Relaxed surfaces of Hf3N2Sn2 (R-3m)

Miller indices refer to the conventional cell with roughly a = 3.2 Å, c = 37.5 Å. A slab's termination, or an adsorbate's site, needn't be the most stable one. Unless it was free, the lattice is the bulk crystal's, which may come from another functional.

A (0001) slab (Hf3N2Sn2), relaxed in RPBE:
7
Lattice="3.2612 0 0 -1.6306 2.8243 0 0 0 25.1861" pbc="T T F"
Sn 0 0 7.408
Hf 0 1.883 9.996
N 1.631 0.941 11.289
Hf 0 0 12.593
N 0 1.883 13.897
Hf 1.631 0.941 15.19
Sn 0 0 17.778

A (0001) slab with H added as an adsorbate (HHf12N8Sn8), relaxed in RPBE with the first 16 atoms held:
29
Lattice="6.5223 0 0 -3.2612 5.6485 0 0 0 25.1861" pbc="T T F"
Sn 0 0 6.158
Sn 3.261 0 6.158
Sn -1.631 2.824 6.158
Sn 1.631 2.824 6.158
Hf 0 1.883 8.746
Hf 3.261 1.883 8.746
Hf -1.631 4.707 8.746
Hf 1.631 4.707 8.746
N 1.631 0.941 10.039
N 4.892 0.941 10.039
N 0 3.766 10.039
N 3.261 3.766 10.039
Hf 0 0 11.343
Hf 3.261 0 11.343
Hf -1.631 2.824 11.343
Hf 1.631 2.824 11.343
N 3.261 1.883 12.634
N 0 1.88 12.653
N -1.633 4.709 12.653
N 1.633 4.709 12.653
Hf 0 3.766 13.92
Hf 1.648 0.951 13.968
Hf 4.875 0.951 13.968
Hf 3.261 3.746 13.968
Sn 0 0 16.311
Sn -1.628 2.826 16.514
Sn 1.628 2.826 16.514
Sn 0 5.645 16.514
H 0 0 18.034

A (0001) slab with H added as an adsorbate (HHf12N8Sn8), relaxed in RPBE with the first 16 atoms held:
29
Lattice="6.5223 0 0 -3.2612 5.6485 0 0 0 25.1861" pbc="T T F"
Sn 0 0 6.158
Sn 3.261 0 6.158
Sn -1.631 2.824 6.158
Sn 1.631 2.824 6.158
Hf 0 1.883 8.746
Hf 3.261 1.883 8.746
Hf -1.631 4.707 8.746
Hf 1.631 4.707 8.746
N 1.631 0.941 10.039
N 4.892 0.941 10.039
N 0 3.766 10.039
N 3.261 3.766 10.039
Hf 0 0 11.343
Hf 3.261 0 11.343
Hf -1.631 2.824 11.343
Hf 1.631 2.824 11.343
N 0 1.876 12.642
N -1.636 4.71 12.642
N 1.636 4.71 12.642
N 3.261 1.883 12.655
Hf 1.637 0.945 13.954
Hf 4.885 0.945 13.954
Hf 0 3.766 13.982
Hf 3.261 3.758 13.954
H 0 3.766 15.88
Sn 0 0 16.461
Sn 3.261 0.086 16.596
Sn 1.705 2.781 16.596
Sn 4.817 2.781 16.596

A (0001) slab with H added as an adsorbate (HHf12N8Sn8), relaxed in RPBE with the first 16 atoms held:
29
Lattice="6.5223 0 0 -3.2612 5.6485 0 0 0 25.1861" pbc="T T F"
Sn 0 0 6.158
Sn 3.261 0 6.158
Sn -1.631 2.824 6.158
Sn 1.631 2.824 6.158
Hf 0 1.883 8.746
Hf 3.261 1.883 8.746
Hf -1.631 4.707 8.746
Hf 1.631 4.707 8.746
N 1.631 0.941 10.039
N 4.892 0.941 10.039
N 0 3.766 10.039
N 3.261 3.766 10.039
Hf 0 0 11.343
Hf 3.261 0 11.343
Hf -1.631 2.824 11.343
Hf 1.631 2.824 11.343
N -1.631 4.707 12.579
N 0.011 1.889 12.663
N 3.25 1.889 12.663
N 1.631 4.695 12.663
Hf 1.631 0.907 13.971
Hf 4.892 0.941 13.961
Hf -0.03 3.783 13.971
Hf 3.291 3.783 13.971
H -1.631 4.707 14.968
Sn 1.631 2.824 16.476
Sn 3.316 0.031 16.624
Sn 6.468 0.031 16.624
Sn 4.892 2.761 16.624
